Relaxed surfaces of K4IrCuSn9 (I4mm)

Miller indices refer to the conventional cell with roughly a = 10.6 Å, c = 9.2 Å. A slab's termination, or an adsorbate's site, needn't be the most stable one. Unless it was free, the lattice is the bulk crystal's, which may come from another functional.

A (001) slab (3 Cu, 3 Ir, 12 K and 27 Sn atoms), relaxed in r2SCAN+rVV10 with the first 15 atoms held:
45
Lattice="10.9221 0 0 0 10.9221 0 0 0 29.8348" pbc="T T F"
Sn 0 0 13.532
Sn 3.838 3.838 13.57
Sn 7.084 3.838 13.57
Sn 3.838 7.084 13.57
Sn 7.084 7.084 13.57
K 3.385 0 15.119
K 7.537 0 15.119
K 0 3.385 15.119
Ir 5.461 5.461 15.095
K 0 7.537 15.119
Sn 5.461 2.922 15.975
Sn 2.922 5.461 15.975
Sn 8 5.461 15.975
Sn 5.461 8 15.975
Cu 0 0 16.303
Cu 0 0 8.124
Sn 1.658 1.658 9.269
Sn 9.265 1.658 9.269
Sn 1.658 9.265 9.269
Sn 9.265 9.265 9.269
K 5.461 2.138 10.658
K 2.138 5.461 10.658
K 8.785 5.461 10.658
K 5.461 8.785 10.658
Ir 0 0 10.816
Sn 2.525 0 11.698
Sn 8.397 0 11.698
Sn 0 2.525 11.698
Sn 0 8.397 11.698
Cu 5.461 5.461 12.338
Sn 5.461 5.461 17.768
Sn 1.612 1.612 17.864
Sn 9.31 1.612 17.864
Sn 1.612 9.31 17.864
Sn 9.31 9.31 17.864
Ir 0 0 19.367
K 5.461 2.042 19.468
K 2.042 5.461 19.468
K 8.88 5.461 19.468
K 5.461 8.88 19.468
Sn 2.505 0 20.34
Sn 8.417 0 20.34
Sn 0 2.505 20.34
Sn 0 8.417 20.34
Sn 0 0 22.145
